Relaxed surfaces of CNHf2 (R-3m)

Miller indices refer to the conventional cell with roughly a = 3.2 Å, c = 15.9 Å. A slab's termination, or an adsorbate's site, needn't be the most stable one. Unless it was free, the lattice is the bulk crystal's, which may come from another functional.

A (10-14) slab (4 C, 8 Hf and 4 N atoms), relaxed in RPBE:
16
Lattice="3.2733 0 0 0 6.5493 0 0 0 21.9733" pbc="T T F"
N 1.637 1.646 7.516
C 1.637 4.898 7.497
Hf 0 3.289 7.639
Hf 0 6.533 7.615
N 0 3.273 9.761
C 0 6.546 9.792
Hf 1.637 1.605 9.873
Hf 1.637 4.945 9.867
Hf 0 0.031 12.1
Hf 0 3.241 12.107
C 1.637 1.639 12.182
N 1.637 4.913 12.212
Hf 1.637 4.896 14.335
Hf 1.637 1.652 14.358
C 0 3.288 14.476
N 0 6.539 14.458

A (10-14) slab with C added as an adsorbate (9 C, 16 Hf and 8 N atoms), relaxed in RPBE with the first 16 atoms held:
33
Lattice="6.5467 0 0 0 6.5493 0 0 0 21.9733" pbc="T T F"
C 1.637 4.898 6.247
C 4.91 4.898 6.247
N 1.637 1.646 6.266
N 4.91 1.646 6.266
Hf 0 3.289 6.389
Hf 3.273 3.289 6.389
Hf 0 6.533 6.365
Hf 3.273 6.533 6.365
N 0 3.273 8.511
N 3.273 3.273 8.511
C 0 6.546 8.542
C 3.273 6.546 8.542
Hf 1.637 1.605 8.623
Hf 4.91 1.605 8.623
Hf 1.637 4.945 8.617
Hf 4.91 4.945 8.617
Hf 0 0.025 10.847
Hf 3.273 0.021 10.862
C 1.645 1.631 10.929
C 4.901 1.631 10.929
Hf 3.274 3.243 10.855
Hf 0 3.253 10.903
N 1.651 4.921 10.952
N 4.896 4.921 10.952
C 0 3.28 12.997
Hf 1.651 4.91 13.147
Hf 4.896 4.91 13.148
Hf 1.654 1.641 13.152
Hf 4.893 1.641 13.153
C 3.273 3.291 13.221
N 0 6.54 13.198
N 3.273 6.541 13.228
C 6.543 3.333 14.37
